Relaxed structures from a DFT study of S on Mo's site in free-standing monolayer 2H-MoS2

They can include metastable forms and reference structures, such as a clean host or a free molecule. Learned potentials proposed many of the starting structures, and made any amorphous part.

A slab (Mo80S163, charge -2), relaxed in r2SCAN+rVV10:
243
Lattice="28.5506 0 0 -14.2753 24.7256 0 0 0 19" pbc="T T F"
S 3.174 1.832 7.944
S 6.349 1.832 7.946
S 9.521 1.831 7.945
S 12.692 1.831 7.945
S 15.864 1.829 7.944
S 19.036 1.826 7.945
S 22.209 1.824 7.947
S -0.03 1.905 7.923
S -1.589 4.628 7.925
S 1.588 4.614 7.943
S 4.761 4.583 7.945
S 7.934 4.581 7.945
S 11.107 4.58 7.945
S 14.28 4.579 7.945
S 17.453 4.577 7.945
S 20.628 4.577 7.946
S 23.803 4.582 7.948
S -3.172 7.349 7.942
S 3.174 7.341 7.944
S 6.347 7.33 7.945
S 9.52 7.329 7.945
S 12.693 7.329 7.945
S 15.867 7.327 7.945
S 19.04 7.327 7.944
S 22.211 7.329 7.944
S 0 7.353 7.942
S -4.757 10.084 7.942
S -1.586 10.089 7.942
S 1.586 10.086 7.942
S 4.759 10.079 7.944
S 7.932 10.077 7.945
S 11.106 10.077 7.945
S 14.279 10.077 7.945
S 17.452 10.076 7.945
S 20.624 10.076 7.944
S -6.341 12.823 7.943
S -3.171 12.827 7.942
S -0.001 12.827 7.942
S 3.169 12.824 7.943
S 6.341 12.821 7.944
S 9.516 12.824 7.945
S 12.691 12.827 7.945
S 15.865 12.826 7.945
S 19.038 12.823 7.944
S -7.921 15.564 7.943
S -4.753 15.566 7.943
S -1.586 15.568 7.942
S 1.581 15.567 7.942
S 4.749 15.564 7.943
S 7.921 15.564 7.944
S 11.1 15.572 7.946
S 14.278 15.576 7.947
S 17.453 15.571 7.946
S -9.497 18.304 7.943
S -6.331 18.307 7.943
S -3.168 18.311 7.943
S -0.004 18.311 7.942
S 3.16 18.308 7.942
S 6.325 18.305 7.942
S 9.496 18.307 7.942
S 12.685 18.322 7.948
S 15.87 18.323 7.949
S -11.061 21.036 7.926
S -7.908 21.049 7.943
S 7.9 21.045 7.939
S 11.071 21.047 7.948
S -4.748 21.056 7.943
S -1.586 21.058 7.943
S 1.578 21.056 7.942
S 4.74 21.051 7.942
S -12.64 23.747 7.924
S -9.486 23.794 7.944
S -6.331 23.804 7.944
S -3.167 23.807 7.944
S -0.001 23.806 7.943
S 3.164 23.803 7.943
S 6.327 23.796 7.942
S 9.487 23.79 7.948
S 12.607 23.762 7.927
S 25.384 1.81 7.959
S 14.26 21.078 7.96
Mo 9.526 -0.001 9.5
Mo 12.691 -0.002 9.499
S 0.639 0.369 9.501
Mo 7.936 2.749 9.5
Mo 11.107 2.748 9.5
Mo 14.278 2.747 9.499
Mo 17.449 2.745 9.499
Mo 20.621 2.744 9.499
Mo 23.797 2.744 9.499
Mo -1.619 2.829 9.499
Mo 1.577 2.805 9.5
Mo 4.767 2.752 9.5
Mo -3.163 5.526 9.499
Mo -0.001 5.529 9.499
Mo 3.178 5.513 9.5
Mo 6.348 5.499 9.5
Mo 9.521 5.497 9.5
Mo 12.693 5.496 9.499
Mo 15.866 5.495 9.499
Mo 19.039 5.495 9.499
Mo 22.213 5.498 9.499
Mo 7.933 8.245 9.5
Mo 11.106 8.245 9.499
Mo 14.28 8.244 9.499
Mo 17.452 8.244 9.499
Mo 20.624 8.245 9.499
Mo -4.757 8.257 9.499
Mo -1.587 8.265 9.499
Mo 1.588 8.261 9.499
Mo 4.762 8.25 9.499
Mo -6.342 10.995 9.499
Mo -3.172 11.001 9.499
Mo 0 11.001 9.499
Mo 3.172 10.996 9.499
Mo 6.344 10.992 9.499
Mo 9.518 10.992 9.5
Mo 12.692 10.993 9.5
Mo 15.865 10.992 9.5
Mo 19.038 10.992 9.5
Mo -7.924 13.736 9.5
Mo -4.755 13.739 9.5
Mo -1.586 13.74 9.499
Mo 1.583 13.739 9.499
Mo 4.753 13.736 9.499
Mo 7.925 13.735 9.5
Mo 11.102 13.739 9.5
Mo 14.278 13.741 9.5
Mo 17.453 13.739 9.5
Mo -9.503 16.477 9.5
Mo -6.335 16.478 9.5
Mo -3.169 16.482 9.5
Mo -0.003 16.482 9.499
Mo 3.163 16.479 9.499
Mo 6.33 16.476 9.499
Mo 9.503 16.478 9.5
Mo 12.687 16.487 9.5
Mo 15.868 16.488 9.5
Mo -11.071 19.223 9.501
Mo -7.911 19.219 9.5
Mo -4.748 19.225 9.5
Mo -1.586 19.227 9.5
Mo 1.577 19.225 9.499
Mo 4.74 19.221 9.499
Mo 7.905 19.217 9.5
Mo 11.074 19.216 9.5
Mo 14.275 19.237 9.5
Mo -12.635 21.909 9.501
Mo -9.488 21.96 9.501
Mo -6.327 21.97 9.5
Mo -3.167 21.974 9.5
Mo -0.004 21.974 9.499
Mo 3.158 21.97 9.499
Mo 6.319 21.963 9.499
Mo 9.476 21.955 9.499
Mo 12.653 21.967 9.5
Mo -11.058 24.689 9.5
Mo -7.912 24.721 9.5
Mo 1.582 24.722 9.499
Mo 4.746 24.717 9.499
Mo 7.904 24.708 9.499
Mo 11.075 24.7 9.499
S 25.384 1.81 11.04
S 14.259 21.078 11.041
S 3.174 1.833 11.056
S 6.349 1.832 11.054
S 9.522 1.832 11.055
S 12.693 1.831 11.054
S 15.864 1.829 11.054
S 19.036 1.826 11.053
S 22.209 1.824 11.051
S -0.03 1.905 11.076
S -1.589 4.628 11.074
S 1.588 4.614 11.056
S 4.761 4.583 11.054
S 7.934 4.581 11.055
S 11.107 4.58 11.054
S 14.28 4.579 11.054
S 17.454 4.577 11.053
S 20.628 4.577 11.052
S 23.803 4.582 11.05
S -3.173 7.349 11.057
S 3.174 7.341 11.055
S 6.347 7.33 11.055
S 9.52 7.329 11.054
S 12.693 7.328 11.054
S 15.867 7.327 11.054
S 19.04 7.326 11.054
S 22.211 7.329 11.054
S 0 7.353 11.057
S -4.757 10.084 11.056
S -1.586 10.089 11.057
S 1.586 10.086 11.056
S 4.759 10.079 11.055
S 7.932 10.077 11.054
S 11.106 10.077 11.054
S 14.279 10.077 11.054
S 17.452 10.076 11.054
S 20.624 10.076 11.055
S -6.341 12.823 11.056
S -3.171 12.826 11.057
S -0.001 12.827 11.057
S 3.169 12.824 11.056
S 6.341 12.821 11.055
S 9.516 12.824 11.054
S 12.691 12.826 11.054
S 15.865 12.825 11.054
S 19.038 12.822 11.055
S -7.921 15.563 11.057
S -4.753 15.566 11.057
S -1.586 15.568 11.057
S 1.581 15.567 11.057
S 4.749 15.564 11.056
S 7.92 15.564 11.056
S 11.099 15.572 11.054
S 14.277 15.576 11.053
S 17.453 15.571 11.055
S -9.497 18.303 11.058
S -6.331 18.307 11.058
S -3.167 18.311 11.057
S -0.004 18.311 11.057
S 3.16 18.308 11.057
S 6.325 18.305 11.057
S 9.496 18.307 11.057
S 12.684 18.322 11.052
S 15.869 18.322 11.052
S -11.061 21.036 11.075
S -7.908 21.049 11.058
S 7.9 21.045 11.059
S 11.071 21.047 11.051
S -4.747 21.056 11.057
S -1.585 21.058 11.056
S 1.578 21.056 11.056
S 4.74 21.051 11.056
S -12.641 23.748 11.077
S -9.486 23.794 11.057
S -6.33 23.804 11.056
S -3.167 23.807 11.055
S -0.001 23.806 11.055
S 3.164 23.803 11.055
S 6.327 23.796 11.056
S 9.487 23.79 11.051
S 12.607 23.762 11.072
